Relaxed crystal structures

Cu3VO3 (P63/mmc), relaxed in r2SCAN+U:
{"group": "P6_3/mmc", "cell": {"a": 3.253, "c": 18.484}, "sites": [["Cu", "2c", "1/3", "2/3", 0.25], ["Cu", "4f", "1/3", "2/3", 0.6479], ["V", "2a", 0, 0, 0], ["O", "2d", "1/3", "2/3", 0.75], ["O", "4f", "1/3", "2/3", 0.5497]]}

Cu3VO3 (P-31m), relaxed in r2SCAN+U:
{"group": "P-31m", "cell": {"a": 4.828, "c": 7.801}, "sites": [["V", "2c", "1/3", "2/3", 0], ["O", "6k", 0.3754, 0, 0.1382], ["Cu", "6k", 0.3262, 0, 0.3812]]}

Cu3VO3 (P-3), relaxed in r2SCAN+U:
{"group": "P-3", "cell": {"a": 4.837, "c": 7.817}, "sites": [["Cu", "6g", 0.0206, 0.3357, 0.1181], ["V", "2d", "1/3", "2/3", 0.5309], ["O", "6g", 0.0035, 0.3729, 0.3621]]}

Cu3VO3 (P-3), relaxed in r2SCAN+U:
{"group": "P-3", "cell": {"a": 4.973, "c": 14.635}, "sites": [["Cu", "2d", "1/3", "2/3", 0.0265], ["O", "6g", 0.3395, 0.3014, 0.0856], ["V", "2c", 0, 0, 0.139], ["V", "2d", "2/3", "1/3", 0.179], ["O", "6g", 0.3259, 0.0447, 0.2316], ["Cu", "6g", 0.3301, 0.113, 0.3614], ["Cu", "1b", 0, 0, 0.5], ["Cu", "3f", 0.5, 0, 0.5]]}

Cu7V2O6 (P-3), relaxed in r2SCAN+U:
{"group": "P-3", "cell": {"a": 5.016, "c": 14.548}, "sites": [["Cu", "2d", "1/3", "2/3", 0.0296], ["O", "6g", 0.3336, 0.3022, 0.0869], ["V", "2c", 0, 0, 0.1428], ["V", "2d", "2/3", "1/3", 0.1694], ["O", "6g", 0.323, 0.0303, 0.2335], ["Cu", "6g", 0.3342, 0.1524, 0.3627], ["Cu", "2d", "1/3", "2/3", 0.3025], ["Cu", "1b", 0, 0, 0.5], ["Cu", "3f", 0.5, 0, 0.5]]}

Cu3VO3 (P21), relaxed in r2SCAN+U:
{"group": "P2_1", "cell": {"a": 4.188, "b": 4.466, "c": 9.426, "beta": 97.1}, "sites": [["Cu", "2a", 0.0012, 0, 0.4413], ["Cu", "2a", 0.4755, 0.667, 0.4324], ["Cu", "2a", 0.4908, 0.1765, 0.311], ["V", "2a", 0.0271, 0.7413, 0.1175], ["O", "2a", 0.1883, 0.4531, 0.781], ["O", "2a", 0.2053, 0.9914, 1.0009], ["O", "2a", 0.3027, 0.5421, 0.2259]]}

Cu3VO3 (P-3), relaxed in r2SCAN+U:
{"group": "P-3", "cell": {"a": 4.969, "c": 34.868}, "sites": [["V", "2d", "1/3", "2/3", 0.0088], ["O", "6g", 0.9929, 0.3638, 0.0306], ["Cu", "2c", 0, 0, 0.0561], ["Cu", "2d", "2/3", "1/3", 0.0774], ["O", "6g", 0.6738, 0.9695, 0.1029], ["V", "2d", "1/3", "2/3", 0.1247], ["V", "2c", 0, 0, 0.1423], ["O", "6g", 0.6595, 0.697, 0.164], ["Cu", "2d", "2/3", "1/3", 0.1895], ["Cu", "2d", "1/3", "2/3", 0.2113], ["O", "6g", 0.3394, 0.3014, 0.2361], ["V", "2c", 0, 0, 0.2587], ["V", "2d", "2/3", "1/3", 0.2754], ["O", "6g", 0.3263, 0.0437, 0.2974], ["Cu", "6g", 0.3289, 0.0943, 0.3521], ["Cu", "2c", 0, 0, 0.4097], ["Cu", "6g", 0.5129, -0.0007, 0.4102], ["Cu", "2d", "2/3", "1/3", 0.4705], ["Cu", "6g", 0.164, 0.3331, 0.47]]}

Cu3VO3 (C2/m), relaxed in r2SCAN+U:
{"group": "C2/m", "cell": {"a": 11.759, "b": 2.961, "c": 18.157, "beta": 103.08}, "sites": [["Cu", "4i", -0.1461, 0.5, 0.3306], ["Cu", "4i", 0.1009, 0, 0.5414], ["Cu", "4i", 0.1947, 0, 0.0597], ["Cu", "4i", 0.2299, 0, 0.446], ["Cu", "4i", 0.4473, 0, 0.5676], ["Cu", "4i", 0.2281, 0, 0.81], ["V", "4i", 0.0258, 0.5, 0.8865], ["V", "4i", 0.0706, 0, 0.268], ["O", "4i", -0.0509, 0, 0.9185], ["O", "4i", -0.0043, -0.5, 0.6813], ["O", "4i", 0.2029, 0, 0.3375], ["O", "4i", 0.3456, 0, 0.0466], ["O", "4i", 0.3795, 0, 0.7894], ["O", "4i", 0.43, 0.5, 0.1827]]}

Cu3V2O6 (C2/m), relaxed in r2SCAN+U:
{"group": "C2/m", "cell": {"a": 11.57, "b": 2.94, "c": 9.795, "beta": 135.64}, "sites": [["Cu", "2c", 0, 0, 0.5], ["Cu", "4i", 0.262, 0, 0.1467], ["V", "4i", 0.6075, 0, 0.2928], ["O", "4i", 0.1517, 0, 0.2146], ["O", "4i", 0.3936, 0, 0.1006], ["O", "4i", 0.1287, 0, 0.4503]]}
